Relaxed surfaces of HfRu3C (Pm-3m)

Miller indices refer to the conventional cell with roughly a = 4.1 Å. A slab's termination, or an adsorbate's site, needn't be the most stable one. Unless it was free, the lattice is the bulk crystal's, which may come from another functional.

A (100) slab (4 C, 4 Hf and 12 Ru atoms), relaxed in r2SCAN with the first 10 atoms held:
20
Lattice="4.0598 0 0 0 4.0598 0 0 0 29.2092" pbc="T T F"
Hf 0 0 11.56
Ru 2.03 2.03 11.56
Ru 2.03 0 13.59
Ru 0 2.03 13.59
C 2.03 2.03 13.59
Hf 0 0 15.62
Ru 2.03 2.03 15.62
Ru 2.03 0 17.649
Ru 0 2.03 17.649
C 2.03 2.03 17.649
Hf 0 0 7.641
Ru 2.03 2.03 7.555
Ru 2.03 0 9.518
Ru 0 2.03 9.518
C 2.03 2.03 9.48
Ru 2.03 2.03 19.673
Hf 0 0 19.757
Ru 2.03 0 21.581
Ru 0 2.03 21.581
C 2.03 2.03 21.815

A (111) slab (12 C, 12 Hf and 36 Ru atoms), relaxed in r2SCAN:
60
Lattice="5.7414 0 0 0 9.9444 0 0 0 29.0635" pbc="T T F"
C 0 9.896 7.643
Ru 1.349 0.804 8.748
Ru 4.393 0.804 8.748
Hf 0 3.379 8.777
Ru 2.871 3.426 8.787
Ru 1.515 5.754 8.796
Ru 4.226 5.754 8.796
Hf 2.871 8.209 8.794
Ru 0 8.344 8.753
C 2.871 1.729 9.701
C 0 6.54 9.688
Ru 2.871 0.019 10.971
Ru 1.441 2.495 11.011
Ru 4.3 2.495 11.011
Ru 0 4.962 11.04
Hf 2.871 4.974 10.998
Ru 1.436 7.45 11.013
Ru 4.306 7.45 11.013
Hf 0 9.942 10.974
C 2.871 8.301 12.141
C 0 3.302 12.189
Ru 0 1.66 13.36
Hf 2.871 1.655 13.361
Ru 1.425 4.135 13.384
Ru 4.316 4.135 13.384
Hf 0 6.631 13.379
Ru 2.871 6.645 13.374
Ru 1.441 9.113 13.353
Ru 4.3 9.113 13.353
C 2.871 4.987 14.531
C 0 9.93 14.532
Ru 1.445 0.837 15.68
Ru 4.296 0.837 15.68
Hf 0 3.317 15.702
Ru 2.871 3.313 15.703
Ru 1.429 5.804 15.71
Ru 4.312 5.804 15.71
Ru 0 8.271 15.69
Hf 2.871 8.286 15.684
C 2.871 1.67 16.874
C 0 6.616 16.923
Ru 2.871 0.01 18.023
Ru 1.43 2.477 18.053
Ru 4.312 2.477 18.053
Ru 0 4.953 18.093
Hf 2.871 4.975 18.09
Ru 1.435 7.467 18.051
Ru 4.306 7.467 18.051
Hf 0 9.943 18.066
C 0 3.243 19.363
C 2.871 8.377 19.376
Ru 0 1.546 20.277
Hf 2.871 1.593 20.287
Ru 1.522 4.168 20.315
Ru 4.219 4.168 20.315
Ru 2.871 6.573 20.31
Hf 0 6.708 20.27
Ru 1.355 9.162 20.267
Ru 4.386 9.162 20.267
C 2.871 5.02 21.421

A (110) slab (10 C, 10 Hf and 30 Ru atoms), relaxed in r2SCAN:
50
Lattice="5.7414 0 0 0 8.1196 0 0 0 29.3535" pbc="T T F"
Ru 1.264 6.09 7.694
Ru 4.477 6.09 7.694
C 2.871 6.09 8.731
C 2.871 2.03 8.836
Ru 2.871 0.048 9.045
Ru 2.871 4.012 9.045
Hf 0 4.116 9.03
Hf 0 8.064 9.03
Ru 1.484 2.03 10.384
Ru 4.257 2.03 10.384
Ru 1.422 6.09 10.367
Ru 4.32 6.09 10.367
Ru 0 0.006 11.821
Hf 2.871 0.007 11.783
C 0 2.03 11.762
Ru 0 4.054 11.821
Hf 2.871 4.053 11.783
C 0 6.09 11.794
Ru 1.431 2.03 13.235
Ru 4.311 2.03 13.235
Ru 1.429 6.09 13.258
Ru 4.312 6.09 13.258
Hf 0 0 14.677
Ru 2.871 0 14.677
C 2.871 2.03 14.669
Hf 0 4.06 14.677
Ru 2.871 4.06 14.677
C 2.871 6.09 14.685
Ru 1.429 2.03 16.096
Ru 4.312 2.03 16.096
Ru 1.431 6.09 16.118
Ru 4.311 6.09 16.118
Ru 0 4.066 17.533
Ru 0 8.114 17.533
C 0 2.03 17.559
Hf 2.871 4.067 17.571
C 0 6.09 17.592
Hf 2.871 8.113 17.571
Ru 1.422 2.03 18.987
Ru 4.32 2.03 18.987
Ru 1.484 6.09 18.97
Ru 4.257 6.09 18.97
Hf 0 0.056 20.323
Hf 0 4.004 20.323
Ru 2.871 4.108 20.309
Ru 2.871 8.071 20.309
C 2.871 6.09 20.517
C 2.871 2.03 20.622
Ru 1.264 2.03 21.659
Ru 4.477 2.03 21.659

A (211) slab (7 C, 7 Hf and 21 Ru atoms), relaxed in r2SCAN with the first 12 atoms held:
35
Lattice="5.7414 0 0 0 7.0317 0 0 0 26.6018" pbc="T T F"
Ru 1.435 4.688 11.643
Ru 4.306 4.688 11.643
Ru 0 0 12.472
Hf 2.871 0 12.472
C 2.871 3.516 12.472
Ru 1.435 2.344 13.301
Ru 4.306 2.344 13.301
C 0 1.172 14.13
Hf 0 4.688 14.13
Ru 2.871 4.688 14.13
Ru 1.435 0 14.958
Ru 4.306 0 14.958
Ru 2.871 6.924 7.632
Hf 0 0.099 7.761
Ru 1.356 2.35 8.436
Ru 4.386 2.35 8.436
C 2.871 1.266 8.961
Ru 0 4.665 9.171
Hf 2.871 4.682 9.186
Ru 1.441 0.013 10.022
Ru 4.3 0.013 10.022
Ru 2.871 2.349 10.827
Hf 0 2.355 10.792
C 0 5.847 10.755
Ru 0 2.343 15.771
Hf 2.871 2.349 15.8
C 2.871 5.816 15.883
Ru 1.383 4.663 16.551
Ru 4.358 4.663 16.551
Hf 0 0.074 17.316
Ru 2.871 0.139 17.38
C 0 3.704 17.635
Ru 1.433 2.32 18.116
Ru 4.308 2.32 18.116
C 2.871 1.397 18.939

A (111) slab (6 C, 6 Hf and 18 Ru atoms), relaxed in r2SCAN with the first 10 atoms held:
30
Lattice="5.7414 0 0 2.8707 4.9722 0 0 0 27.8915" pbc="T T F"
Hf 2.871 1.657 12.188
Ru 5.741 1.657 12.188
Ru 4.306 4.143 12.188
Ru 7.177 4.143 12.188
C 5.741 3.315 13.36
Hf 0 0 14.532
Ru 2.871 0 14.532
Ru 1.435 2.486 14.532
Ru 4.306 2.486 14.532
C 2.871 1.657 15.704
Hf 0 0 7.577
Ru 4.387 2.533 7.624
Ru 7.096 2.533 7.624
Ru 5.741 4.879 7.624
C 2.871 1.657 8.445
Ru 1.438 0.83 9.843
Ru 4.304 0.83 9.843
Ru 2.871 3.312 9.843
Hf 5.741 3.315 9.818
C 0 0 10.972
Ru 1.442 0.832 16.902
Ru 4.299 0.832 16.902
Ru 2.871 3.307 16.902
Hf 5.741 3.315 16.907
C 0 0 18.126
Hf 2.871 1.657 19.085
Ru 5.741 1.743 19.148
Ru 4.38 4.101 19.148
Ru 7.103 4.101 19.148
C 5.741 3.315 20.269

A (210) slab (6 C, 6 Hf and 18 Ru atoms), relaxed in r2SCAN with the first 13 atoms held:
30
Lattice="4.0598 0 0 0 9.0779 0 0 0 25.8935" pbc="T T F"
Ru 2.03 0 11.131
Ru 0 4.539 11.131
C 2.03 4.539 11.131
Ru 2.03 2.723 12.039
Hf 0 7.262 12.039
Ru 0 0.908 12.947
C 2.03 0.908 12.947
Ru 2.03 5.447 12.947
Hf 0 3.631 13.855
Ru 2.03 8.17 13.855
Ru 2.03 1.816 14.762
Ru 0 6.355 14.762
C 2.03 6.355 14.762
Ru 2.03 6.993 7.649
Ru 2.03 1.033 8.582
Hf 0 5.468 8.562
C 2.03 8.233 9.087
Ru 2.03 3.601 9.378
Ru 0 8.131 9.425
Hf 0 1.811 10.203
Ru 2.03 6.363 10.257
Hf 0 0.019 15.695
Ru 2.03 4.511 15.67
Ru 0 2.731 16.487
Ru 2.03 7.18 16.644
C 2.03 2.781 16.785
Hf 0 5.471 17.245
Ru 2.03 0.843 17.316
Ru 0 8.198 18.191
C 2.03 8.261 18.39

A (311) slab (9 C, 9 Hf and 27 Ru atoms), relaxed in r2SCAN with the first 20 atoms held:
45
Lattice="5.7414 0 0 2.8707 9.521 0 0 0 26.6287" pbc="T T F"
Ru 2.871 1.731 11.172
Hf 5.741 1.731 11.172
Ru 4.306 6.492 11.172
Ru 7.177 6.492 11.172
C 5.741 5.193 11.784
Ru 1.435 3.895 12.396
Ru 4.306 3.895 12.396
Ru 2.871 8.655 12.396
Hf 5.741 8.655 12.396
C 2.871 2.597 13.008
Ru 1.435 1.298 13.62
Ru 4.306 1.298 13.62
Hf 2.871 6.059 13.62
Ru 5.741 6.059 13.62
C 0 0 14.232
Ru 2.871 3.462 14.844
Hf 5.741 3.462 14.844
Ru 4.306 8.223 14.844
Ru 7.177 8.223 14.844
C 5.741 6.924 15.456
Ru 5.741 9.337 7.645
Hf 5.741 0.105 7.786
Ru 2.871 7.044 8.73
Ru 1.358 2.179 8.852
Ru 4.384 2.179 8.852
Hf 5.741 6.915 8.885
C 2.871 1.007 9.134
Hf 2.871 4.324 9.951
Ru 5.741 4.277 9.997
Ru 4.33 9.088 9.992
Ru 7.153 9.088 9.992
C 2.871 7.793 10.505
Ru 5.741 0.887 16.022
Ru 4.267 5.619 15.986
Ru 7.216 5.619 15.986
Hf 2.871 0.904 16.093
C 2.871 4.421 16.839
Ru 1.44 3.007 17.158
Ru 4.301 3.007 17.158
Hf 2.871 7.879 17.156
Ru 5.741 7.928 17.252
C 5.741 1.939 17.994
Ru 1.385 0.435 18.352
Ru 4.356 0.435 18.352
C 5.741 8.951 18.952

A (310) slab (16 C, 16 Hf and 48 Ru atoms), relaxed in r2SCAN:
80
Lattice="8.1196 0 0 0 12.8382 0 0 0 25.2705" pbc="T T F"
Ru 6.09 6.279 7.509
Ru 2.03 0.71 7.772
C 2.03 11.569 8.092
C 6.09 11.446 8.162
Ru 4.084 11.581 8.321
Ru 8.095 11.581 8.321
Hf 0.078 5.061 8.364
Hf 3.982 5.061 8.364
Ru 2.03 3.077 8.816
Ru 6.09 3.466 8.799
C 6.09 7.611 8.928
Ru 6.09 9.646 8.933
Ru 2.03 9.712 8.907
C 2.03 7.71 9.2
Hf 0.018 1.247 9.495
Hf 4.042 1.247 9.495
Ru 0 7.683 9.466
Ru 4.06 7.683 9.466
Ru 2.03 5.828 10.098
Ru 6.09 5.837 10.106
Ru 2.03 12.245 10.127
Ru 6.09 12.212 10.079
C 2.03 3.847 10.64
Ru 0.014 3.856 10.746
Ru 4.046 3.856 10.746
C 6.09 3.856 10.707
Hf 0.003 10.265 10.668
Hf 4.057 10.265 10.668
Ru 6.09 1.937 11.345
Ru 2.03 8.335 11.309
Ru 6.09 8.333 11.327
Ru 2.03 1.922 11.388
Hf 4.065 6.446 11.946
Hf 8.115 6.446 11.946
Ru 4.066 0.02 12.01
C 6.09 0.021 12.044
Ru 8.113 0.02 12.01
C 2.03 0.009 12.095
Ru 2.03 4.481 12.634
Ru 6.09 4.506 12.636
Ru 6.09 10.922 12.618
Ru 2.03 10.903 12.652
C 2.03 8.965 13.227
C 6.09 8.977 13.175
Hf 0.005 2.541 13.324
Hf 4.055 2.541 13.324
Ru 0.006 8.966 13.26
Ru 4.053 8.966 13.26
Ru 2.03 0.654 13.944
Ru 2.03 7.05 13.925
Ru 6.09 7.065 13.882
Ru 6.09 0.651 13.962
Ru 4.074 5.131 14.525
Ru 8.105 5.131 14.525
C 2.03 5.131 14.563
C 6.09 5.14 14.631
Hf 4.062 11.56 14.603
Hf 8.117 11.56 14.603
Ru 6.09 9.58 15.143
Ru 2.03 3.15 15.165
Ru 6.09 3.159 15.173
Ru 2.03 9.613 15.192
Ru 0 1.304 15.805
Ru 4.06 1.304 15.805
Hf 4.077 7.74 15.775
Hf 8.102 7.74 15.775
C 6.09 1.277 16.07
C 2.03 1.376 16.342
Ru 2.03 12.179 16.337
Ru 6.09 12.113 16.363
Ru 2.03 5.52 16.471
Ru 6.09 5.91 16.455
Hf 4.137 3.926 16.907
Hf 8.042 3.926 16.907
Ru 0.024 10.244 16.949
Ru 4.036 10.244 16.949
C 2.03 10.379 17.108
C 6.09 10.256 17.179
Ru 6.09 8.276 17.498
Ru 2.03 2.708 17.761

A (221) slab (16 C, 16 Hf and 48 Ru atoms), relaxed in r2SCAN:
80
Lattice="5.7414 0 0 0 17.2242 0 0 0 25.8261" pbc="T T F"
Ru 2.871 0.04 7.66
Hf 0 17.125 7.744
C 2.871 1.902 8.097
Ru 1.264 6.107 8.307
Ru 4.478 6.107 8.307
C 0 10.6 8.304
Ru 1.507 14.925 8.303
Ru 4.234 14.925 8.303
Ru 2.871 3.708 8.929
Hf 0 3.813 8.952
Ru 0 12.419 8.962
Hf 2.871 12.558 8.97
C 2.871 5.742 9.29
C 0 14.387 9.401
Ru 1.465 1.417 9.576
Ru 4.276 1.417 9.576
Ru 1.371 10.122 9.565
Ru 4.37 10.122 9.565
Hf 0 7.618 10.176
Ru 2.871 7.59 10.236
Hf 2.871 16.27 10.191
Ru 0 16.269 10.256
C 2.871 9.504 10.803
C 0 0.954 10.901
Ru 1.436 5.242 10.852
Ru 4.306 5.242 10.852
Ru 1.439 13.871 10.907
Ru 4.302 13.871 10.907
Hf 2.871 2.876 11.543
Hf 0 11.477 11.526
Ru 2.871 11.469 11.522
Ru 0 2.861 11.557
C 0 4.803 12.199
Ru 1.452 9.086 12.217
Ru 4.29 9.086 12.217
Ru 1.435 0.482 12.268
Ru 4.307 0.482 12.268
C 2.871 13.372 12.251
Ru 0 6.712 12.872
Hf 2.871 6.702 12.855
Hf 0 15.306 12.972
Ru 2.871 15.296 12.954
Ru 1.436 4.302 13.558
Ru 4.305 4.302 13.558
C 0 8.636 13.575
Ru 1.419 12.923 13.609
Ru 4.322 12.923 13.609
C 2.871 17.206 13.627
Hf 0 1.908 14.283
Ru 2.871 1.924 14.269
Ru 0 10.54 14.304
Hf 2.871 10.532 14.3
C 2.871 3.831 14.926
Ru 1.432 8.138 14.919
Ru 4.31 8.138 14.919
C 0 12.505 15.023
Ru 1.435 16.766 14.974
Ru 4.306 16.766 14.974
Hf 0 5.739 15.635
Ru 2.871 5.74 15.57
Ru 0 14.419 15.59
Hf 2.871 14.391 15.65
Ru 1.406 3.368 16.251
Ru 4.336 3.368 16.251
Ru 1.499 11.886 16.261
Ru 4.242 11.886 16.261
C 2.871 7.622 16.425
C 0 16.267 16.536
Hf 2.871 0.971 16.874
Ru 0 1.077 16.897
Hf 0 9.451 16.856
Ru 2.871 9.59 16.864
Ru 1.364 7.084 17.523
Ru 4.378 7.084 17.523
C 2.871 11.409 17.522
Ru 1.607 15.902 17.519
Ru 4.135 15.902 17.519
C 0 2.883 17.729
Hf 2.871 4.884 18.082
Ru 0 4.745 18.166

A (221) slab (8 C, 8 Hf and 24 Ru atoms), relaxed in r2SCAN with the first 13 atoms held:
40
Lattice="5.7414 0 0 2.8707 8.6121 0 0 0 25.8261" pbc="T T F"
C 2.871 0 11.56
Ru 1.435 4.306 11.56
Ru 4.306 4.306 11.56
Ru 2.871 1.914 12.236
Hf 5.741 1.914 12.236
C 2.871 3.828 12.913
Ru 4.306 8.134 12.913
Ru 7.177 8.134 12.913
Ru 2.871 5.741 13.59
Hf 5.741 5.741 13.59
Ru 1.435 3.349 14.266
Ru 4.306 3.349 14.266
C 2.871 7.655 14.266
Ru 1.576 1.402 7.685
Ru 4.165 1.402 7.685
Ru 2.871 7.608 8.335
Hf 5.741 7.666 8.281
C 5.741 0.924 8.67
Ru 4.246 5.323 8.935
Ru 7.237 5.323 8.935
Hf 2.871 2.895 9.548
Ru 5.741 2.813 9.606
C 5.741 4.754 10.045
Ru 1.439 0.469 10.231
Ru 4.302 0.469 10.231
Hf 2.871 6.676 10.839
Ru 5.741 6.692 10.882
Hf 2.871 0.954 14.973
Ru 5.741 0.968 14.972
Ru 4.303 7.155 15.635
Ru 7.18 7.155 15.635
C 5.741 2.942 15.698
Hf 2.871 4.803 16.157
Ru 5.741 4.876 16.192
Ru 1.489 2.298 16.952
Ru 4.253 2.298 16.952
C 5.741 6.587 17.106
Hf 5.741 0.025 17.39
Ru 5.741 8.559 17.457
C 2.871 1.764 18.175

A (221) slab (8 C, 8 Hf and 24 Ru atoms), relaxed in r2SCAN with the first 15 atoms held:
40
Lattice="5.7414 0 0 2.8707 8.6121 0 0 0 25.1495" pbc="T T F"
Hf 2.871 6.698 10.883
Ru 5.741 6.698 10.883
C 2.871 0 11.56
Ru 1.435 4.306 11.56
Ru 4.306 4.306 11.56
Ru 2.871 1.914 12.236
Hf 5.741 1.914 12.236
C 2.871 3.828 12.913
Ru 4.306 8.134 12.913
Ru 7.177 8.134 12.913
Ru 2.871 5.741 13.59
Hf 5.741 5.741 13.59
Ru 1.435 3.349 14.266
Ru 4.306 3.349 14.266
C 2.871 7.655 14.266
C 2.871 5.841 7.645
Ru 1.602 1.372 7.66
Ru 4.139 1.372 7.66
Ru 2.871 7.635 8.303
Hf 5.741 7.723 8.295
C 5.741 1.064 8.669
Ru 4.234 5.334 8.914
Ru 7.249 5.334 8.914
Hf 2.871 2.847 9.542
Ru 5.741 2.841 9.622
Ru 1.44 0.488 10.214
Ru 4.302 0.488 10.214
C 5.741 4.761 10.158
Ru 5.741 0.954 14.935
Hf 2.871 0.955 14.992
Ru 4.323 7.162 15.6
Ru 7.16 7.162 15.6
C 5.741 2.922 15.803
Hf 2.871 4.727 16.185
Ru 5.741 4.882 16.199
Ru 1.501 2.313 16.873
Ru 4.24 2.313 16.873
C 5.741 6.708 17.061
Hf 5.741 0.109 17.425
Ru 5.741 8.57 17.495

A (310) slab (8 C, 8 Hf and 24 Ru atoms), relaxed in r2SCAN with the first 20 atoms held:
40
Lattice="4.0598 0 0 0 12.8382 0 0 0 25.9124" pbc="T T F"
Ru 2.03 1.926 10.71
Ru 2.03 8.345 10.71
Ru 0 0 11.351
C 2.03 0 11.351
Hf 0 6.419 11.351
Ru 2.03 4.493 11.993
Ru 2.03 10.912 11.993
Hf 0 2.568 12.635
Ru 0 8.987 12.635
C 2.03 8.987 12.635
Ru 2.03 0.642 13.277
Ru 2.03 7.061 13.277
Ru 0 5.135 13.919
C 2.03 5.135 13.919
Hf 0 11.554 13.919
Ru 2.03 3.21 14.561
Ru 2.03 9.629 14.561
Ru 0 1.284 15.203
C 2.03 1.284 15.203
Hf 0 7.703 15.203
C 2.03 11.427 7.503
Ru 0 11.488 7.679
Ru 2.03 9.641 8.314
C 2.03 7.62 8.686
Ru 0 7.718 8.931
Hf 0 1.212 9.015
Ru 2.03 12.277 9.363
Ru 2.03 5.804 9.571
C 2.03 3.843 9.875
Hf 0 10.233 10.021
Ru 0 3.822 10.172
Ru 2.03 5.803 15.794
Ru 2.03 12.173 15.797
Hf 0 3.822 16.349
Ru 0 10.304 16.378
C 2.03 10.165 16.726
Ru 2.03 8.229 16.919
Ru 2.03 1.894 17.047
Hf 0 12.818 17.597
Ru 2.03 11.225 18.302

A (320) slab (10 C, 10 Hf and 30 Ru atoms), relaxed in r2SCAN with the first 20 atoms held:
50
Lattice="4.0598 0 0 0 14.6378 0 0 0 26.8228" pbc="T T F"
Hf 0 4.504 11.441
Ru 2.03 11.823 11.441
Ru 2.03 0 12.004
Ru 0 7.319 12.004
C 2.03 7.319 12.004
Ru 2.03 2.815 12.567
Hf 0 10.134 12.567
Ru 2.03 5.63 13.13
Ru 0 12.949 13.13
C 2.03 12.949 13.13
Hf 0 1.126 13.693
Ru 2.03 8.445 13.693
Ru 0 3.941 14.256
C 2.03 3.941 14.256
Ru 2.03 11.26 14.256
Hf 0 6.756 14.819
Ru 2.03 14.075 14.819
Ru 2.03 2.252 15.382
Ru 0 9.571 15.382
C 2.03 9.571 15.382
C 2.03 13.975 7.504
Ru 0 14.06 7.699
Hf 0 2.178 8.284
C 2.03 5.063 8.605
Ru 0 5.053 8.801
Ru 2.03 12.467 8.785
Ru 2.03 0.624 9.134
Hf 0 7.937 9.433
C 2.03 10.612 9.547
Ru 2.03 3.385 9.696
Ru 0 10.702 9.847
Ru 2.03 6.283 10.215
Hf 0 13.485 10.295
Ru 0 1.722 10.87
C 2.03 1.675 10.895
Ru 2.03 9.037 10.874
Ru 2.03 5.083 15.911
Hf 0 12.394 15.965
Ru 0 0.572 16.437
Ru 2.03 7.853 16.462
C 2.03 0.504 16.694
Hf 0 3.398 17.049
Ru 2.03 10.712 17.01
Ru 0 6.212 17.51
Ru 2.03 13.35 17.46
C 2.03 6.284 17.891
Ru 2.03 1.883 18.047
Hf 0 8.999 18.045
Ru 2.03 4.476 18.57
Ru 2.03 7.684 19.164

A (311) slab (18 C, 18 Hf and 54 Ru atoms), relaxed in r2SCAN:
90
Lattice="5.7414 0 0 0 19.0421 0 0 0 26.0166" pbc="T T F"
C 0 17.073 7.594
Ru 2.871 1.653 8.21
Ru 0 11.062 8.178
Ru 1.5 6.524 8.309
Ru 4.241 6.524 8.309
Ru 1.413 16.029 8.299
Ru 4.329 16.029 8.299
Hf 0 1.754 8.37
Hf 2.871 11.221 8.376
C 0 5.283 8.545
C 2.871 14.62 8.472
Hf 0 8.608 9.349
Ru 0 18.214 9.256
Ru 1.37 3.961 9.439
Ru 4.372 3.961 9.439
Ru 2.871 8.637 9.393
Ru 1.491 13.443 9.391
Ru 4.25 13.443 9.391
Hf 2.871 18.164 9.359
C 0 12.159 9.74
C 2.871 2.695 9.785
Ru 1.427 1.325 10.571
Ru 4.314 1.325 10.571
Ru 0 6.088 10.581
Hf 2.871 6.084 10.577
Ru 1.431 10.836 10.577
Ru 4.311 10.836 10.577
Hf 0 15.583 10.562
Ru 2.871 15.569 10.573
C 0 0.022 11.157
C 2.871 9.527 11.15
Hf 2.871 12.999 11.743
Hf 0 3.491 11.769
Ru 2.871 3.451 11.804
Ru 1.427 8.241 11.81
Ru 4.314 8.241 11.81
Ru 0 12.978 11.769
Ru 1.44 17.768 11.769
Ru 4.302 17.768 11.769
C 0 6.936 12.436
C 2.871 16.439 12.388
Ru 0 0.866 13.008
Hf 2.871 0.866 13.008
Ru 1.434 5.624 13.013
Ru 4.307 5.624 13.013
Hf 0 10.387 13.008
Ru 2.871 10.387 13.008
Ru 1.434 15.149 13.003
Ru 4.307 15.149 13.003
C 2.871 4.334 13.629
C 0 13.838 13.58
Ru 1.44 3.005 14.248
Ru 4.302 3.005 14.248
Ru 0 7.796 14.248
Ru 1.427 12.532 14.207
Ru 4.314 12.532 14.207
Hf 0 17.282 14.247
Ru 2.871 17.322 14.213
Hf 2.871 7.774 14.274
C 0 1.709 14.859
C 2.871 11.246 14.867
Ru 1.427 0.406 15.445
Ru 4.314 0.406 15.445
Ru 2.871 5.204 15.444
Ru 1.431 9.937 15.439
Ru 4.311 9.937 15.439
Ru 0 14.685 15.436
Hf 2.871 14.689 15.439
Hf 0 5.19 15.455
C 2.871 18.078 16.232
C 0 8.614 16.277
Ru 1.491 7.331 16.626
Ru 4.25 7.331 16.626
Ru 2.871 12.136 16.623
Ru 1.37 16.812 16.578
Ru 4.372 16.812 16.578
Hf 2.871 2.609 16.658
Hf 0 12.165 16.667
Ru 0 2.559 16.76
C 2.871 6.153 17.544
C 0 15.49 17.472
Hf 2.871 9.552 17.641
Hf 0 19.019 17.647
Ru 1.413 4.744 17.718
Ru 4.329 4.744 17.718
Ru 1.5 14.249 17.708
Ru 4.241 14.249 17.708
Ru 2.871 0.078 17.807
Ru 0 9.711 17.839
C 0 3.7 18.423

A (211) slab (14 C, 14 Hf and 42 Ru atoms), relaxed in r2SCAN:
70
Lattice="5.7414 0 0 0 14.0635 0 0 0 26.6018" pbc="T T F"
Ru 1.489 0.034 7.724
Ru 4.252 0.034 7.724
C 0 12.873 8.102
Hf 0 2.203 8.401
C 0 5.809 8.416
Ru 2.871 9.33 8.436
Ru 2.871 2.214 8.462
Hf 0 9.482 8.562
Ru 1.353 4.706 9.234
Ru 4.388 4.706 9.234
Ru 1.366 11.789 9.27
Ru 4.375 11.789 9.27
C 2.871 10.618 9.815
C 2.871 3.532 9.868
Ru 0 7.087 9.858
Ru 0 0.019 10.018
Hf 2.871 0.021 10.037
Hf 2.871 7.071 9.978
Ru 1.438 2.356 10.841
Ru 4.303 2.356 10.841
Ru 1.432 9.397 10.821
Ru 4.309 9.397 10.821
C 0 1.166 11.64
Hf 0 4.697 11.606
Ru 2.871 4.699 11.594
C 0 8.232 11.632
Hf 0 11.736 11.649
Ru 2.871 11.699 11.689
Ru 1.444 7.046 12.421
Ru 4.298 7.046 12.421
Ru 1.435 0.01 12.515
Ru 4.306 0.01 12.515
Ru 0 2.344 13.301
Hf 2.871 2.344 13.301
C 2.871 5.86 13.286
Ru 0 9.376 13.301
Hf 2.871 9.376 13.301
C 2.871 12.891 13.316
Ru 1.435 4.678 14.086
Ru 4.306 4.678 14.086
Ru 1.444 11.705 14.181
Ru 4.298 11.705 14.181
Ru 2.871 7.052 14.913
C 0 3.521 14.961
Hf 0 7.015 14.953
C 0 10.52 14.969
Hf 0 14.054 14.996
Ru 2.871 14.052 15.008
Ru 1.438 2.332 15.761
Ru 4.303 2.332 15.761
Ru 1.432 9.355 15.781
Ru 4.309 9.355 15.781
Ru 0 4.669 16.584
Hf 2.871 4.666 16.565
Hf 2.871 11.68 16.624
C 2.871 1.155 16.733
Ru 0 11.664 16.744
C 2.871 8.133 16.787
Ru 1.366 6.962 17.332
Ru 4.375 6.962 17.332
Ru 1.353 14.046 17.367
Ru 4.388 14.046 17.367
Hf 0 9.27 18.039
Ru 2.871 2.474 18.14
Hf 0 2.485 18.2
Ru 2.871 9.421 18.166
C 0 12.942 18.185
C 0 5.878 18.5
Ru 1.489 4.654 18.877
Ru 4.252 4.654 18.877

A (110) slab (5 C, 5 Hf and 15 Ru atoms), relaxed in r2SCAN with the first 10 atoms held:
25
Lattice="4.0598 0 0 0 5.7414 0 0 0 27.9181" pbc="T T F"
Ru 2.03 1.435 11.806
Ru 2.03 4.306 11.806
Hf 0 0 13.241
Ru 0 2.871 13.241
C 2.03 2.871 13.241
Ru 2.03 1.435 14.677
Ru 2.03 4.306 14.677
Ru 0 0 16.112
C 2.03 0 16.112
Hf 0 2.871 16.112
C 2.03 2.871 7.456
Hf 0 0 7.717
Ru 0 2.871 7.661
Ru 2.03 1.404 8.856
Ru 2.03 4.338 8.856
Hf 0 2.871 10.35
Ru 0 0 10.353
C 2.03 0 10.387
Ru 2.03 1.449 17.524
Ru 2.03 4.292 17.524
Ru 0 2.871 18.907
Hf 0 0 18.968
C 2.03 2.871 19.121
Ru 2.03 1.306 20.248
Ru 2.03 4.436 20.248
